Relaxed structures: P42/nmc HfO2(001) on Pa-3 SrN2O6(100)

5 cells of HfO2(001) on 1 of SrN2O6(100), with [2-10] along [010]; the film is strained by −3.6% and −3.6% in the plane and +2.1% along its normal. The learned potential PET-MAD placed the film on the substrate, for up to three pairs of terminations. DFT then relaxed up to 6 Å on each side of the interface, with the rest of the substrate held and the rest of the film rigid, and the same atoms of each slab alone.

The strained slab of P42/nmc HfO2(001) alone (35 Hf and 70 O atoms), relaxed in r2SCAN+rVV10:
105
Lattice="7.684 0 0 0 7.684 0 0 0 32" pbc="T T F"
O 6.42 1.336 7.026
O 1.81 2.873 7.026
O 4.883 4.41 7.026
O 0.273 5.947 7.026
O 3.347 7.483 7.026
Hf 4.883 0.567 8.018
Hf 0.273 2.104 8.018
Hf 3.346 3.641 8.018
Hf 6.42 5.177 8.018
Hf 1.81 6.714 8.018
O 1.043 0.568 9.009
O 4.117 2.105 9.009
O 7.191 3.642 9.009
O 2.58 5.178 9.009
O 5.654 6.715 9.009
O 6.423 1.336 9.694
O 1.812 2.873 9.694
O 4.886 4.41 9.694
O 0.276 5.947 9.694
O 3.349 7.484 9.694
Hf 2.58 1.336 10.711
Hf 5.654 2.873 10.711
Hf 1.043 4.41 10.711
Hf 4.117 5.947 10.711
Hf 7.191 7.484 10.711
O 1.044 0.567 11.752
O 4.118 2.104 11.752
O 7.191 3.64 11.752
O 2.581 5.177 11.752
O 5.654 6.714 11.752
O 6.423 1.335 12.32
O 1.812 2.872 12.32
O 4.886 4.409 12.32
O 0.276 5.946 12.32
O 3.349 7.482 12.32
Hf 4.884 0.57 13.369
Hf 0.274 2.107 13.369
Hf 3.347 3.644 13.369
Hf 6.421 5.181 13.369
Hf 1.811 6.718 13.369
O 1.043 0.571 14.438
O 4.117 2.108 14.438
O 7.19 3.645 14.438
O 2.58 5.182 14.438
O 5.654 6.718 14.438
O 6.422 1.338 14.931
O 1.812 2.875 14.931
O 4.885 4.412 14.931
O 0.275 5.949 14.931
O 3.348 7.485 14.931
Hf 2.58 1.339 15.999
Hf 5.654 2.876 15.999
Hf 1.044 4.412 15.999
Hf 4.117 5.949 15.999
Hf 7.191 7.486 15.999
O 1.045 0.569 17.069
O 4.118 2.106 17.069
O 7.192 3.642 17.069
O 2.581 5.179 17.069
O 5.655 6.716 17.069
O 6.422 1.336 17.561
O 1.812 2.873 17.561
O 4.885 4.41 17.561
O 0.275 5.947 17.561
O 3.349 7.483 17.561
Hf 4.884 0.57 18.629
Hf 0.274 2.107 18.629
Hf 3.347 3.644 18.629
Hf 6.421 5.181 18.629
Hf 1.811 6.718 18.629
O 1.045 0.572 19.679
O 4.119 2.109 19.679
O 7.192 3.645 19.679
O 2.582 5.182 19.679
O 5.656 6.719 19.679
O 6.423 1.339 20.248
O 1.813 2.876 20.248
O 4.887 4.412 20.248
O 0.276 5.949 20.248
O 3.35 7.486 20.248
Hf 2.571 1.335 21.288
Hf 5.645 2.872 21.288
Hf 1.034 4.408 21.288
Hf 4.108 5.945 21.288
Hf 7.182 7.482 21.288
O 1.041 0.556 22.308
O 4.114 2.093 22.308
O 7.188 3.63 22.308
O 2.578 5.167 22.308
O 5.651 6.703 22.308
O 6.419 1.325 22.99
O 1.809 2.861 22.99
O 4.882 4.398 22.99
O 0.272 5.935 22.99
O 3.346 7.472 22.99
Hf 4.88 0.558 23.982
Hf 0.27 2.095 23.982
Hf 3.344 3.631 23.982
Hf 6.417 5.168 23.982
Hf 1.807 6.705 23.982
O 1.038 0.557 24.981
O 4.111 2.094 24.981
O 7.185 3.63 24.981
O 2.574 5.167 24.981
O 5.648 6.704 24.981
